Relaxed structures: P31c Si3N4(10-10) on R3c ZnSnO3(11-20)

1 cell of Si3N4(10-10) on 1 of ZnSnO3(11-20), with [0001] along [1-10-1]; the film is strained by +2.8% and −4.8% in the plane and +0.5% along its normal. The learned potential PET-MAD placed the film on the substrate, for up to three pairs of terminations. DFT then relaxed up to 6 Å on each side of the interface, with the rest of the substrate held and the rest of the film rigid, and the same atoms of each slab alone.

The interface (48 N, 42 O, 36 Si, 14 Sn and 14 Zn atoms), relaxed in r2SCAN+rVV10:
154
Lattice="5.5677 0 0 0.5841 7.6424 0 0 0 51.84" pbc="T T F"
O 4.341 4.895 6.641
O 0.669 2.051 6.949
O 2.628 7.431 7.017
Zn 5.416 3.661 7.52
Zn 0.094 0.101 7.653
Sn 2.407 1.664 7.842
Sn 2.918 5.562 7.766
O 0.969 5.89 8.449
O 2.574 3.578 8.466
O 4.175 0.985 8.638
O 1.394 0.929 9.454
O 5.267 3.554 9.57
O 3.762 5.887 9.576
Sn 5.669 5.471 10.286
Sn 5.325 1.674 10.353
Zn 3.111 3.845 10.362
Zn 3.412 7.621 10.412
O 5.532 7.376 11.083
O 3.457 2.053 11.186
O 1.675 4.785 11.378
O 4.456 4.784 11.949
O 0.668 2.055 12.141
O 2.763 7.38 12.233
Zn 5.567 0 12.986
Sn 2.551 1.663 12.986
Zn 5.859 3.821 12.986
Sn 2.843 5.484 12.986
O 2.471 3.559 13.738
O 0.96 5.876 13.83
O 4.164 0.963 14.023
O 1.38 0.963 14.582
O 3.744 5.876 14.775
O 5.254 3.559 14.867
Zn 2.783 0 15.619
Sn 5.335 1.663 15.619
Zn 3.075 3.821 15.619
Sn 5.627 5.484 15.619
O 5.546 7.38 16.372
O 3.452 2.055 16.464
O 1.672 4.784 16.657
O 4.456 4.784 17.216
O 0.668 2.055 17.409
O 2.763 7.38 17.501
Zn 5.567 0 18.253
Sn 2.551 1.663 18.253
Zn 5.859 3.821 18.253
Sn 2.843 5.484 18.253
O 2.471 3.559 19.006
O 0.96 5.876 19.098
O 4.139 0.925 19.286
O 1.344 0.941 19.814
O 3.751 5.899 20.011
O 5.285 3.556 20.131
Sn 5.281 1.632 20.847
Zn 3.041 3.852 20.928
Sn 5.632 5.522 20.881
Zn 3.292 7.613 20.869
O 3.434 2.069 21.742
O 5.564 7.383 21.738
O 1.637 4.788 22.042
O 4.375 4.788 22.348
O 0.691 2.024 22.546
O 2.807 7.356 22.726
Zn 5.849 3.77 23.189
Sn 2.428 1.595 23.479
Sn 3.006 5.549 23.649
Zn 5.366 0.056 23.715
O 2.811 3.556 24.431
O 1.289 6.014 24.573
N 3.91 1.299 24.877
O 1.077 1.068 24.963
N 5.458 3.696 25.02
N 4.361 6.245 25.072
Si 4.036 2.951 25.437
Si 5.728 5.268 25.509
Si 3.721 0.018 26.027
Si 1 0.965 26.587
N 5.128 0.12 27.034
N 2.367 0.055 27.059
N 3.989 3.066 27.175
N 0.482 5.132 27.181
N 1.225 2.428 27.484
Si 5.567 3.586 27.777
Si 5.847 6.492 28.216
Si 2.74 2.666 28.32
Si 3.113 7.426 28.75
N 4.33 6.272 29.051
N 1.569 6.837 29.315
N 2.98 1.32 29.378
N 2.602 3.939 29.502
N 5.392 3.87 29.474
Si 4.035 4.811 29.931
Si 1.188 3.839 30.505
Si 1.462 6.746 31.041
Si 2.684 1.53 31.074
N 1.188 2.339 31.351
N 1.306 5.137 31.631
N 4.092 5.136 31.63
N 2.896 7.563 31.594
N 5.679 7.564 31.668
N 3.971 2.338 31.913
Si 5.468 1.529 32.188
Si 4.247 6.745 32.221
Si 3.987 3.842 32.754
Si 1.26 4.825 33.333
N 5.408 3.927 33.749
N 2.63 3.906 33.783
N 0.184 1.306 33.881
N 4.337 6.833 33.955
N 1.528 6.268 34.241
Si 5.876 7.424 34.533
Si 5.547 2.656 34.933
Si 3.054 6.478 35.071
Si 2.801 3.603 35.471
N 4.021 2.446 35.762
N 1.262 3.011 36.049
N 3.258 5.127 36.123
N 5.12 0.084 36.221
N 2.329 0.109 36.253
Si 3.75 1.004 36.67
Si 0.91 0.02 37.25
Si 1.17 2.924 37.783
Si 2.976 5.352 37.816
N 1.48 6.16 38.093
N 2.604 3.741 38.335
N 1.014 1.316 38.373
N 3.8 1.315 38.372
N 5.387 3.743 38.41
N 4.263 6.159 38.655
Si 5.76 5.351 38.93
Si 3.955 2.923 38.963
Si 3.695 0.021 39.496
Si 1.017 1.025 40.077
N 5.139 0.125 40.442
N 2.363 0.078 40.54
N 0.482 5.101 40.606
N 4.056 2.974 40.72
N 1.342 2.469 40.96
Si 5.622 3.54 41.236
Si 5.835 6.488 41.576
Si 2.809 2.73 41.959
Si 3.086 7.413 42.224
N 4.354 6.288 42.47
N 1.505 6.854 42.686
N 5.477 3.645 42.909
N 2.812 1.295 43.01
N 2.749 4.097 43.169
Si 4.372 4.846 43.422
Si 1.183 3.869 44.106
Si 1.223 6.604 44.353
Si 2.047 1.3 44.593
N 5.77 5.302 44.662
N 1.417 2.658 45.192
N 2.318 7.426 45.215

The strained slab of P31c Si3N4(10-10) alone (48 N and 36 Si atoms), relaxed in r2SCAN+rVV10:
84
Lattice="5.5677 0 0 0.5841 7.6424 0 0 0 33.6" pbc="T T F"
N 4.792 3.625 6.575
N 4.507 6.494 6.589
N 2.705 1.475 7.145
Si 5.106 5.132 7.205
Si 3.724 2.778 7.444
Si 3.683 0.045 7.696
Si 1.315 1.027 8.364
N 5.259 0.273 8.617
N 5.889 5.119 8.776
N 2.992 7.458 8.889
N 4.019 3.022 9.109
N 1.298 2.479 9.307
Si 5.595 3.594 9.575
Si 5.895 6.55 9.837
Si 2.776 2.666 10.22
Si 3.137 7.358 10.562
N 4.428 6.291 10.836
N 1.569 6.793 11.077
N 2.968 1.279 11.191
N 5.463 3.903 11.258
N 2.665 3.946 11.357
Si 4.111 4.843 11.722
Si 1.226 3.849 12.316
Si 1.464 6.747 12.837
Si 2.686 1.531 12.87
N 1.19 2.34 13.147
N 1.309 5.138 13.428
N 4.095 5.137 13.426
N 2.898 7.564 13.39
N 5.681 7.565 13.464
N 3.974 2.339 13.709
Si 5.47 1.53 13.985
Si 4.25 6.746 14.017
Si 3.99 3.843 14.55
Si 1.262 4.826 15.129
N 5.411 3.928 15.545
N 2.633 3.907 15.579
N 0.186 1.307 15.677
N 4.339 6.835 15.751
N 1.53 6.269 16.037
Si 5.879 7.425 16.329
Si 5.55 2.658 16.729
Si 3.056 6.479 16.867
Si 2.804 3.603 17.267
N 4.023 2.447 17.558
N 1.264 3.012 17.845
N 3.261 5.128 17.919
N 2.332 0.11 18.049
N 5.123 0.085 18.017
Si 3.752 1.005 18.466
Si 0.913 0.021 19.046
Si 1.172 2.925 19.579
Si 2.978 5.353 19.612
N 1.482 6.161 19.889
N 2.606 3.743 20.131
N 1.016 1.317 20.169
N 3.803 1.316 20.168
N 5.389 3.744 20.206
N 4.266 6.16 20.451
Si 5.762 5.352 20.726
Si 3.957 2.924 20.759
Si 3.698 0.022 21.292
Si 1.02 1.026 21.873
N 5.142 0.126 22.238
N 2.366 0.079 22.336
N 0.485 5.102 22.402
N 4.058 2.975 22.516
N 1.345 2.47 22.756
Si 5.625 3.541 23.032
Si 5.838 6.489 23.372
Si 2.812 2.731 23.755
Si 3.089 7.414 24.02
N 4.356 6.289 24.266
N 1.508 6.855 24.482
N 5.479 3.646 24.705
N 2.815 1.296 24.806
N 2.752 4.098 24.965
Si 4.374 4.847 25.218
Si 1.186 3.87 25.902
Si 1.226 6.605 26.15
Si 2.049 1.301 26.389
N 5.773 5.303 26.458
N 1.419 2.658 26.988
N 2.32 7.427 27.011
